Relaxed point defects in SSn2Se (R3m)

Each is one defect in a periodic cell, named by the atoms that it adds and removes. Nearby atoms may have rearranged, and its site needn't be the most stable one. Unless it was free, the lattice is the bulk crystal's, which may come from another functional.

One S vacancy (S11Se12Sn24, charge +2), relaxed in r2SCAN+rVV10:
47
Lattice="-7.9656 2.2995 -7.9729 -1.9914 -8.0482 -7.9729 -9.957 1.1497 7.9729" pbc="T T T"
Sn -10.038 -3.488 -12.24
Se -6.01 -5.775 -10.892
Se -7.993 -2.328 -10.887
Se -10.008 -5.79 -10.753
S -7.988 -4.613 -8.073
S -15.881 -4.553 -8.01
S -11.936 -4.561 -8.008
S -4.014 -4.577 -7.983
S -5.979 -1.171 -7.986
S -9.903 -1.112 -8.048
Sn -3.775 -6.937 -6.981
Sn -7.901 0.235 -7
Sn -17.93 -3.46 -6.862
Sn -7.921 -6.889 -6.778
Sn -6.001 -3.455 -6.782
Sn -13.901 -3.393 -6.753
Sn -9.926 -3.417 -6.79
Sn -11.87 0.042 -6.752
Sn -16.077 -2.389 -4.454
Sn -13.955 -5.761 -4.379
Sn -5.865 -5.836 -4.433
Sn -9.945 -5.748 -4.419
Sn -11.991 -2.327 -4.375
Sn -7.976 -2.182 -4.441
Sn -13.98 1.115 -4.37
Sn -4.018 -2.325 -4.323
Sn -9.968 1.119 -4.291
Sn -6.048 1.086 -4.275
Se -7.883 -4.567 -3.082
Se -14.063 -1.233 -2.985
Se -11.931 -4.633 -2.924
Se -9.986 -1.209 -2.886
Se -1.982 -1.153 -2.911
Se -11.996 2.276 -2.891
Se -4.028 -4.616 -2.832
Se -6.007 -1.198 -2.839
S -5.879 -3.39 -0.058
S -3.926 0.035 -0.067
S -9.896 -3.433 -0.036
S -11.983 -0.019 -0.027
S -7.919 -0.009 -0.025
Sn -7.896 -2.305 1.226
Sn -9.95 1.146 1.218
Sn -11.922 -2.309 1.257
Sn -13.936 1.169 1.253
Sn -9.968 -1.16 3.599
Se -7.975 0.022 5.059

One S vacancy (S11Se12Sn24, charge -2), loosely relaxed in r2SCAN+rVV10:
47
Lattice="-7.9656 2.2995 -7.9729 -1.9914 -8.0482 -7.9729 -9.957 1.1497 7.9729" pbc="T T T"
Sn -9.919 -3.511 -12.381
Se -5.994 -5.727 -10.899
Se -7.953 -2.334 -10.888
Se -9.957 -5.743 -10.787
S -11.919 -4.564 -7.961
S -7.975 -4.6 -8.007
S -10.019 -1.221 -8.023
S -3.984 -4.683 -7.929
S -15.825 -4.577 -7.936
S -6.01 -1.123 -7.932
Sn -18.138 -3.544 -6.987
Sn -3.775 -7.143 -6.931
Sn -8.078 0.263 -6.947
Sn -7.958 -6.901 -6.718
Sn -9.955 -3.455 -6.693
Sn -6.006 -3.48 -6.715
Sn -11.941 -0.003 -6.738
Sn -13.915 -3.412 -6.631
Sn -5.723 -5.847 -4.665
Sn -16.275 -2.495 -4.651
Sn -7.91 -2.073 -4.626
Sn -9.87 -5.714 -4.416
Sn -6.03 1.23 -4.419
Sn -13.939 -5.74 -4.335
Sn -11.958 -2.287 -4.31
Sn -4.005 -2.296 -4.349
Sn -13.922 1.113 -4.317
Sn -9.957 1.114 -4.267
Se -7.884 -4.573 -3.154
Se -4.009 -4.641 -2.97
Se -11.915 -4.644 -2.885
Se -13.923 -1.158 -2.946
Se -9.841 -1.218 -2.887
Se -6.008 -1.151 -2.945
Se -2.003 -1.159 -2.855
Se -11.933 2.405 -2.919
S -4.051 -0.027 -0.055
S -5.994 -3.457 -0.007
S -9.9 -3.339 0.01
S -11.933 0.024 -0.022
S -7.926 0.023 -0.023
Sn -11.944 -2.317 1.253
Sn -7.924 -2.278 1.315
Sn -13.948 1.166 1.264
Sn -9.945 1.154 1.26
Sn -9.958 -1.156 3.644
Se -7.974 0.027 5.092

One S vacancy (S11Se12Sn24, charge +1, atomic moments summing to 0.5 μB), relaxed in r2SCAN+rVV10:
47
Lattice="-7.9656 2.2995 -7.9729 -1.9914 -8.0482 -7.9729 -9.957 1.1497 7.9729" pbc="T T T"
Sn -9.989 -3.487 -12.27
Se -10.024 -5.794 -10.781
Se -5.979 -5.754 -10.845
Se -7.962 -2.311 -10.848
S -7.994 -4.617 -8.052
S -15.856 -4.562 -8.001
S -11.943 -4.559 -8.003
S -4.001 -4.622 -7.952
S -5.996 -1.152 -7.954
S -9.922 -1.129 -8.029
Sn -3.789 -7.018 -6.922
Sn -17.96 -3.486 -6.918
Sn -7.963 0.247 -6.936
Sn -7.942 -6.893 -6.755
Sn -6 -3.465 -6.76
Sn -9.938 -3.434 -6.767
Sn -13.904 -3.397 -6.744
Sn -11.886 0.03 -6.745
Sn -5.838 -5.814 -4.513
Sn -7.952 -2.159 -4.514
Sn -13.954 -5.75 -4.356
Sn -9.919 -5.728 -4.421
Sn -16.088 -2.396 -4.445
Sn -11.986 -2.33 -4.371
Sn -13.982 1.128 -4.372
Sn -4.001 -2.313 -4.341
Sn -9.987 1.116 -4.314
Sn -6.023 1.136 -4.299
Se -7.892 -4.564 -3.093
Se -14.057 -1.224 -2.994
Se -11.922 -4.631 -2.911
Se -4.008 -4.619 -2.882
Se -9.965 -1.215 -2.918
Se -6.002 -1.173 -2.887
Se -1.986 -1.155 -2.902
Se -11.999 2.307 -2.926
S -5.9 -3.402 -0.062
S -9.89 -3.415 -0.032
S -11.982 -0.022 -0.035
S -7.922 -0.014 -0.02
S -3.954 0.022 -0.045
Sn -7.902 -2.306 1.233
Sn -9.962 1.141 1.224
Sn -11.928 -2.323 1.254
Sn -13.944 1.163 1.255
Sn -9.96 -1.163 3.618
Se -7.971 0.032 5.066

One Se vacancy (S12Se11Sn24, charge -2), loosely relaxed in r2SCAN+rVV10:
47
Lattice="-7.9656 2.2995 -7.9729 -1.9914 -8.0482 -7.9729 -9.957 1.1497 7.9729" pbc="T T T"
Sn -9.829 -4.001 -11.967
Se -5.918 -5.716 -10.776
Se -7.874 -2.172 -10.782
S -15.828 -4.614 -8.062
S -7.951 -4.574 -8.112
S -9.921 -1.135 -8.081
S -11.933 -4.546 -8.044
Sn -3.985 -7.044 -6.882
Sn -17.956 -3.59 -6.918
Sn -7.938 0.062 -6.88
Sn -7.994 -6.912 -6.832
Sn -13.941 -3.365 -6.767
Sn -9.938 -3.436 -6.796
Sn -5.948 -3.429 -6.816
Sn -11.688 0.139 -6.601
Sn -5.921 -5.741 -4.5
Sn -11.951 -2.284 -4.488
Sn -7.972 -2.222 -4.465
Sn -3.95 -2.239 -4.468
Sn -13.981 1.139 -4.517
Sn -9.94 -5.716 -4.437
Sn -16.075 -2.33 -4.363
Sn -9.728 1.324 -4.39
Sn -13.964 -5.699 -4.317
Sn -6.153 1.37 -4.163
Se -3.938 -4.629 -3.057
Se -13.963 -1.159 -3.06
Se -11.953 2.279 -3.093
Se -11.92 -4.558 -2.955
Se -7.909 -4.557 -3.021
Se -9.988 -1.129 -3.01
Se -6.007 -1.112 -2.993
Se -2.034 -1.15 -2.923
S -4.068 -0.055 -0.169
S -15.775 0.075 -0.069
S -13.849 -3.493 0.045
S -6.038 -3.419 -0.008
S -8.087 0.018 -0.037
S -10.116 -3.492 0.08
S -12.033 0.147 0.153
Sn -7.985 -2.321 1.211
Sn -10.081 1.178 1.297
Sn -13.977 1.238 1.389
Sn -11.988 -2.97 1.784
Sn -9.983 -1.132 3.587
Se -7.922 0.033 4.992
S -10.084 1.081 7.577

One Se vacancy (S12Se11Sn24, charge -3, atomic moments summing to 0.6 μB), loosely relaxed in r2SCAN+rVV10:
47
Lattice="-7.9656 2.2995 -7.9729 -1.9914 -8.0482 -7.9729 -9.957 1.1497 7.9729" pbc="T T T"
Sn -9.882 -4.029 -11.919
Se -5.927 -5.728 -10.822
Se -7.881 -2.172 -10.788
S -15.828 -4.565 -8.077
S -7.966 -4.589 -8.12
S -9.935 -1.135 -8.066
S -11.944 -4.525 -8.047
Sn -7.9 0.067 -6.851
Sn -3.94 -7.032 -6.843
Sn -7.986 -6.907 -6.832
Sn -17.991 -3.617 -6.846
Sn -13.95 -3.356 -6.77
Sn -9.944 -3.432 -6.802
Sn -5.94 -3.421 -6.815
Sn -11.675 0.154 -6.585
Sn -5.925 -5.728 -4.493
Sn -11.951 -2.285 -4.48
Sn -7.973 -2.226 -4.455
Sn -3.972 -2.249 -4.525
Sn -13.977 1.14 -4.508
Sn -13.962 -5.7 -4.355
Sn -9.938 -5.723 -4.443
Sn -16.101 -2.329 -4.38
Sn -9.698 1.32 -4.368
Sn -6.218 1.351 -4.178
Se -13.972 -1.166 -3.061
Se -11.946 2.281 -3.086
Se -11.93 -4.57 -2.955
Se -7.926 -4.559 -3.015
Se -4.01 -4.547 -3.045
Se -2.055 -1.151 -2.955
Se -9.991 -1.148 -2.991
Se -5.986 -1.145 -3
S -8.028 0.018 -0.053
S -4.034 -0.033 -0.144
S -15.8 0.06 -0.079
S -13.845 -3.479 0.046
S -6.012 -3.394 0.006
S -10.063 -3.516 0.081
S -11.996 0.119 0.147
Sn -7.976 -2.312 1.212
Sn -10.073 1.173 1.275
Sn -13.967 1.265 1.346
Sn -11.949 -2.999 1.776
Sn -9.991 -1.133 3.576
Se -7.923 0.034 5.002
S -10.095 1.057 7.584

One Se vacancy (S12Se11Sn24, charge +1, atomic moments summing to 0.6 μB), relaxed in r2SCAN+rVV10:
47
Lattice="-7.9656 2.2995 -7.9729 -1.9914 -8.0482 -7.9729 -9.957 1.1497 7.9729" pbc="T T T"
Sn -9.999 -3.768 -12.216
Se -6.045 -5.775 -10.898
Se -8.023 -2.377 -10.89
S -7.968 -4.599 -8.055
S -9.965 -1.138 -8.083
S -11.961 -4.657 -8.036
S -15.866 -4.624 -8.024
S -13.839 -1.091 -7.97
Sn -3.945 -6.86 -6.866
Sn -7.919 0.01 -6.861
Sn -7.959 -6.902 -6.78
Sn -9.956 -3.454 -6.782
Sn -17.877 -3.411 -6.826
Sn -5.95 -3.437 -6.83
Sn -13.885 -3.436 -6.746
Sn -11.816 0.076 -6.697
Sn -9.962 -5.751 -4.387
Sn -5.98 -5.753 -4.433
Sn -15.984 -2.335 -4.375
Sn -11.972 -2.27 -4.392
Sn -7.976 -2.295 -4.437
Sn -3.957 -2.299 -4.368
Sn -13.935 1.117 -4.388
Sn -9.848 1.23 -4.36
Sn -13.986 -5.757 -4.34
Sn -6.235 1.261 -4.252
Se -11.962 -4.581 -2.953
Se -3.976 -4.642 -2.995
Se -9.947 -1.103 -2.981
Se -5.992 -1.132 -3.003
Se -11.922 2.284 -2.977
Se -7.944 -4.585 -2.943
Se -13.971 -1.175 -2.929
Se -1.987 -1.156 -2.886
S -11.873 -6.851 -0.164
S -13.873 -3.412 -0.128
S -9.944 -3.371 -0.065
S -15.881 0.042 -0.129
S -8.011 0.016 -0.056
S -3.975 -0.007 -0.116
S -12.013 -0.04 0.098
Sn -7.918 -2.267 1.229
Sn -11.951 -2.416 1.343
Sn -9.997 1.119 1.283
Sn -14.041 1.198 1.345
Sn -9.985 -1.204 3.64
Se -7.956 -0.026 5.028

One Sn vacancy (S12Se12Sn23, charge -2), relaxed in r2SCAN+rVV10:
47
Lattice="-7.9656 2.2995 -7.9729 -1.9914 -8.0482 -7.9729 -9.957 1.1497 7.9729" pbc="T T T"
Sn -9.859 -3.538 -12.385
Se -10.057 -5.815 -10.829
Se -5.967 -5.792 -10.771
Se -7.991 -2.281 -10.779
S -15.797 -4.646 -8.049
S -11.931 -4.592 -7.969
S -7.972 -4.608 -8.049
S -9.969 -1.154 -7.971
Sn -3.875 -6.965 -6.808
Sn -14.018 -3.489 -6.774
Sn -5.919 -3.423 -6.801
Sn -7.962 0.127 -6.812
Sn -7.962 -6.887 -6.715
Sn -9.934 -3.462 -6.723
Sn -11.986 -0.03 -6.719
Sn -3.96 -2.291 -4.512
Sn -5.95 -5.757 -4.431
Sn -16.07 -2.384 -4.397
Sn -11.978 -2.348 -4.415
Sn -7.965 -2.273 -4.437
Sn -13.993 1.148 -4.413
Sn -9.981 1.14 -4.421
Sn -5.998 1.265 -4.407
Sn -13.98 -5.735 -4.326
Sn -9.958 -5.747 -4.329
Se -3.905 -4.615 -3.035
Se -14.027 -1.205 -3.019
Se -9.989 -1.155 -2.963
Se -5.947 -1.093 -3.033
Se -11.963 2.271 -2.958
Se -11.959 -4.611 -2.869
Se -7.931 -4.58 -2.94
Se -2.042 -1.189 -2.948
S -0.15 -0.082 -0.185
S -13.871 -3.427 -0.057
S -5.957 -3.443 -0.076
S -9.922 -3.31 -0.075
S -15.877 0.043 -0.061
S -11.95 -0.004 0.026
S -7.951 0.004 0.016
S -3.995 -0.008 0.004
Sn -11.814 -2.352 1.213
Sn -8.026 -2.363 1.208
Sn -13.917 1.279 1.21
Sn -9.962 1.145 1.277
Sn -9.958 -1.191 3.64
Se -7.972 -0.012 5.102

One interstitial S atom (S13Se12Sn24, charge -2), relaxed in r2SCAN+rVV10:
49
Lattice="-7.9656 2.2995 -7.9729 -1.9914 -8.0482 -7.9729 -9.957 1.1497 7.9729" pbc="T T T"
Sn -9.955 -3.316 -12.502
Se -9.964 -5.753 -10.86
Se -6.071 -5.756 -10.877
Se -8.016 -2.316 -10.815
S -4.351 -4.767 -8.129
S -8.038 -4.578 -7.933
S -15.892 -4.525 -7.922
S -11.906 -4.525 -7.888
S -13.91 -1.083 -7.912
S -10.016 -1.144 -7.927
Sn -7.935 0.051 -6.778
Sn -8.003 -6.88 -6.668
Sn -4.026 -6.873 -6.746
Sn -17.91 -3.384 -6.73
Sn -5.994 -3.429 -6.727
Sn -13.944 -3.4 -6.629
Sn -9.959 -3.41 -6.604
Sn -11.965 0.037 -6.625
Sn -5.926 -5.668 -4.483
Sn -3.919 -2.269 -4.494
Sn -11.971 -2.271 -4.356
Sn -7.911 -2.21 -4.359
Sn -9.893 1.222 -4.384
Sn -6.038 1.155 -4.374
Sn -13.992 -5.758 -4.306
Sn -16.022 -2.275 -4.327
Sn -14.005 1.254 -4.25
Sn -9.931 -5.785 -4.229
Se -7.868 -4.553 -2.981
Se -4.004 -4.57 -2.959
Se -11.9 2.418 -3.009
Se -11.982 -4.574 -2.854
Se -13.987 -1.139 -2.878
Se -9.987 -1.113 -2.917
Se -6.035 -1.079 -2.86
Se -2.047 -1.107 -2.823
Se -15.733 2.444 -2.571
Sn -11.91 -2.209 -0.464
S -9.54 -3.638 -0.247
S -11.916 0.556 -0.246
S -11.923 -6.826 -0.062
S -15.867 0.044 -0.054
S -4.061 -0.016 0.02
S -7.989 0.046 0.059
Sn -13.892 1.201 1.247
Sn -8.011 -2.31 1.285
Sn -10.015 1.195 1.305
S -11.774 -2.121 2.12
Sn -9.884 -1.059 3.746

One interstitial Se atom (S12Se13Sn24, charge -2), loosely relaxed in r2SCAN+rVV10:
49
Lattice="-7.9656 2.2995 -7.9729 -1.9914 -8.0482 -7.9729 -9.957 1.1497 7.9729" pbc="T T T"
Sn -9.986 -3.176 -12.597
Se -9.988 -5.649 -10.98
Se -8.049 -2.314 -10.85
Se -6.098 -5.759 -10.846
S -4.274 -4.846 -8.267
S -10.016 -1.163 -7.966
S -15.88 -4.593 -7.891
S -7.967 -4.545 -7.903
S -13.954 -1.124 -7.889
S -11.87 -4.51 -7.839
Sn -3.989 -6.891 -6.807
Sn -5.845 -3.454 -6.79
Sn -7.885 -0.01 -6.825
Sn -7.972 -6.875 -6.664
Sn -17.9 -3.489 -6.653
Sn -11.965 0.01 -6.667
Sn -13.953 -3.45 -6.603
Sn -9.919 -3.392 -6.591
Sn -5.913 -5.654 -4.497
Sn -9.874 1.23 -4.476
Sn -11.971 -2.278 -4.416
Sn -14.006 -5.79 -4.263
Sn -9.912 -5.779 -4.284
Sn -16.034 -2.301 -4.318
Sn -7.884 -2.218 -4.294
Sn -6.043 1.093 -4.307
Sn -13.992 1.246 -4.302
Sn -4.164 -2.133 -4.086
Se -11.876 2.415 -3.085
Se -7.874 -4.581 -2.961
Se -9.989 -1.117 -2.974
Se -11.955 -4.58 -2.912
Se -3.993 -4.642 -2.9
Se -13.963 -1.143 -2.91
Se -2.003 -1.059 -2.657
Se -15.721 2.441 -2.631
Se -6.266 -0.999 -2.536
Sn -11.881 -2.188 -0.588
S -11.771 0.63 -0.415
S -11.878 -6.853 -0.064
S -9.606 -3.683 -0.107
S -15.832 0.009 -0.145
S -4.055 -0.015 -0.006
S -7.993 0.049 0.116
Sn -13.767 1.053 1.177
Sn -8.017 -2.321 1.346
Sn -10.016 1.188 1.305
Se -12.105 -1.818 2.058
Sn -9.926 -1.032 3.786

One interstitial Sn atom (S12Se12Sn25, charge +2), relaxed in r2SCAN+rVV10:
49
Lattice="-7.9656 2.2995 -7.9729 -1.9914 -8.0482 -7.9729 -9.957 1.1497 7.9729" pbc="T T T"
Sn -9.845 -3.467 -12.419
Se -5.96 -5.782 -10.861
Se -9.87 -5.703 -10.85
Se -8.005 -2.282 -10.841
S -11.959 -4.579 -8.105
S -8.032 -4.635 -8.089
S -15.882 -4.537 -8.142
S -13.802 -1.106 -7.791
S -10.016 -1.08 -7.741
Sn -6.023 -3.484 -6.881
Sn -17.847 -3.403 -6.841
Sn -8.072 -6.888 -6.726
Sn -3.873 -6.846 -6.699
Sn -10.007 -3.561 -6.724
Sn -13.918 -3.518 -6.749
Sn -7.859 0.063 -6.691
Sn -11.901 0.022 -6.209
Sn -4.018 -2.314 -4.818
Sn -6.092 -5.808 -4.461
Sn -8.086 -2.353 -4.468
Sn -5.928 1.269 -4.451
Sn -13.952 -5.658 -4.45
Sn -10.027 -5.786 -4.304
Sn -15.905 -2.268 -4.292
Sn -11.963 -2.335 -4.192
Sn -13.986 1.166 -4.2
Sn -9.897 1.191 -4.235
Se -4 -4.578 -3.191
Se -5.967 -1.176 -3.203
Se -2.057 -1.161 -3.181
Se -7.991 -4.608 -2.935
Se -12.013 -4.676 -2.823
Se -13.952 -1.153 -2.771
Se -9.905 -1.162 -2.845
Se -11.937 2.353 -2.849
Sn -3.977 -2.299 -1.445
S -9.877 -3.425 -0.169
S -11.937 0.009 -0.205
S -11.901 -6.871 -0.057
S -13.949 -3.482 -0.129
S -15.97 0.012 -0.127
S -7.933 -0.003 -0.148
S -3.959 -0.086 0.218
Sn -11.915 -2.305 1.044
Sn -13.93 1.176 1.04
Sn -9.974 1.127 1.112
Sn -7.989 -2.241 1.208
Sn -9.91 -1.211 3.546
Se -8.07 -0.02 5.151

One interstitial Sn atom (S12Se12Sn25, charge +1, atomic moments summing to 0.5 μB), relaxed in r2SCAN+rVV10:
49
Lattice="-7.9656 2.2995 -7.9729 -1.9914 -8.0482 -7.9729 -9.957 1.1497 7.9729" pbc="T T T"
Sn -9.853 -3.438 -12.402
Se -5.932 -5.763 -10.87
Se -9.873 -5.699 -10.847
Se -7.992 -2.26 -10.836
S -8.036 -4.653 -8.086
S -11.965 -4.581 -8.088
S -15.864 -4.533 -8.13
S -13.749 -1.099 -7.79
S -10.012 -1.093 -7.734
Sn -6.027 -3.498 -6.878
Sn -17.864 -3.417 -6.847
Sn -8.084 -6.93 -6.738
Sn -3.852 -6.863 -6.679
Sn -9.996 -3.593 -6.713
Sn -13.92 -3.504 -6.74
Sn -7.842 0.038 -6.7
Sn -11.887 0.007 -6.214
Sn -4.044 -2.3 -4.809
Sn -6.12 -5.788 -4.49
Sn -13.952 -5.659 -4.474
Sn -8.092 -2.327 -4.466
Sn -5.932 1.282 -4.442
Sn -10.02 -5.774 -4.274
Sn -15.91 -2.248 -4.306
Sn -9.877 1.203 -4.258
Sn -11.963 -2.337 -4.207
Sn -13.984 1.187 -4.216
Se -4.028 -4.577 -3.194
Se -5.979 -1.167 -3.189
Se -2.067 -1.16 -3.214
Se -7.966 -4.59 -2.922
Se -9.926 -1.159 -2.855
Se -11.909 2.36 -2.89
Se -12.051 -4.678 -2.828
Se -13.945 -1.15 -2.797
Sn -3.949 -2.291 -1.449
S -9.945 -3.442 -0.183
S -11.951 0.004 -0.172
S -7.971 -0.012 -0.157
S -11.925 -6.876 -0.063
S -13.947 -3.481 -0.095
S -15.935 0.004 -0.129
S -3.936 -0.088 0.216
Sn -11.935 -2.321 1.082
Sn -9.973 1.116 1.126
Sn -13.933 1.177 1.059
Sn -8.009 -2.286 1.173
Sn -9.864 -1.185 3.546
Se -8.05 -0.017 5.177

Sn in place of one S atom (S11Se12Sn25, charge -2), loosely relaxed in r2SCAN+rVV10:
48
Lattice="-7.9656 2.2995 -7.9729 -1.9914 -8.0482 -7.9729 -9.957 1.1497 7.9729" pbc="T T T"
Sn -9.975 -3.474 -12.445
Se -9.984 -5.759 -10.953
Se -6.029 -5.76 -10.886
Se -8.014 -2.339 -10.885
S -15.81 -4.611 -8.017
S -11.906 -4.582 -7.986
S -7.963 -4.601 -7.988
S -10.023 -1.201 -7.923
Sn -17.944 -3.471 -6.872
Sn -3.95 -6.946 -6.82
Sn -7.987 0.049 -6.815
Sn -7.98 -6.88 -6.675
Sn -9.929 -3.481 -6.664
Sn -13.901 -3.446 -6.718
Sn -5.927 -3.43 -6.687
Sn -12.035 -0.065 -6.651
Sn -5.927 -5.775 -4.457
Sn -7.969 -2.22 -4.466
Sn -9.949 1.168 -4.482
Sn -6.008 1.158 -4.462
Sn -16.006 -2.328 -4.437
Sn -11.933 -2.318 -4.371
Sn -4.03 -2.32 -4.376
Sn -13.944 1.171 -4.375
Sn -13.96 -5.745 -4.301
Sn -9.951 -5.738 -4.277
Se -13.91 -1.141 -2.968
Se -9.94 -1.122 -2.964
Se -11.928 2.295 -2.95
Se -7.974 -4.59 -2.943
Se -3.979 -4.632 -2.941
Se -5.997 -1.132 -2.937
Se -11.996 -4.621 -2.782
Se -2.055 -1.184 -2.847
S -5.99 -3.464 -0.061
S -11.885 0.042 -0.057
S -13.952 -3.351 -0.007
S -9.91 -3.334 -0.049
S -15.854 -0.056 0.002
S -7.937 0.034 -0.026
S -4.061 -0.038 0.047
Sn -11.932 -2.27 1.218
Sn -7.943 -2.276 1.245
Sn -13.903 1.145 1.226
Sn -9.939 1.16 1.276
Sn -9.971 -1.162 3.67
Se -7.995 -0.043 5.174
Sn -9.964 1.145 7.309

Sn in place of one Se atom (S12Se11Sn25, charge -2), relaxed in r2SCAN+rVV10:
48
Lattice="-7.9656 2.2995 -7.9729 -1.9914 -8.0482 -7.9729 -9.957 1.1497 7.9729" pbc="T T T"
Sn -9.945 -3.596 -12.28
Se -5.918 -5.728 -10.995
Se -7.922 -2.264 -10.995
Sn -9.978 -5.768 -10.386
S -11.925 -4.556 -8.126
S -7.895 -4.56 -8.075
S -15.967 -4.585 -8.018
S -9.889 -1.114 -8.042
Sn -7.939 -6.905 -6.837
Sn -13.956 -3.458 -6.769
Sn -9.946 -3.436 -6.826
Sn -3.938 -6.893 -6.687
Sn -17.931 -3.471 -6.67
Sn -5.928 -3.436 -6.744
Sn -7.926 0.017 -6.683
Sn -11.836 0.054 -6.712
Sn -13.94 -5.773 -4.461
Sn -15.879 -2.259 -4.466
Sn -9.964 -5.756 -4.444
Sn -5.999 -5.757 -4.386
Sn -11.971 -2.314 -4.422
Sn -7.984 -2.318 -4.376
Sn -4.022 -2.31 -4.442
Sn -13.976 1.14 -4.431
Sn -9.891 1.184 -4.272
Sn -6.092 1.225 -4.306
Se -11.971 -4.632 -2.982
Se -4.028 -4.559 -2.987
Se -5.962 -1.219 -2.966
Se -2 -1.158 -2.97
Se -8.012 -4.635 -2.926
Se -10.011 -1.249 -2.931
Se -13.919 -1.138 -2.932
Se -12.055 2.288 -2.947
S -7.915 0.015 -0.176
S -3.909 0.036 -0.075
S -11.909 -6.885 -0.012
S -13.925 -3.457 -0.04
S -9.986 -3.503 -0.035
S -6.037 -3.479 0.001
S -15.928 0.01 -0.039
S -11.915 -0.003 -0.006
Sn -9.965 1.132 1.138
Sn -7.983 -2.31 1.195
Sn -11.938 -2.4 1.306
Sn -13.998 1.186 1.291
Sn -9.986 -1.132 3.51
Se -8.002 -0.01 4.994
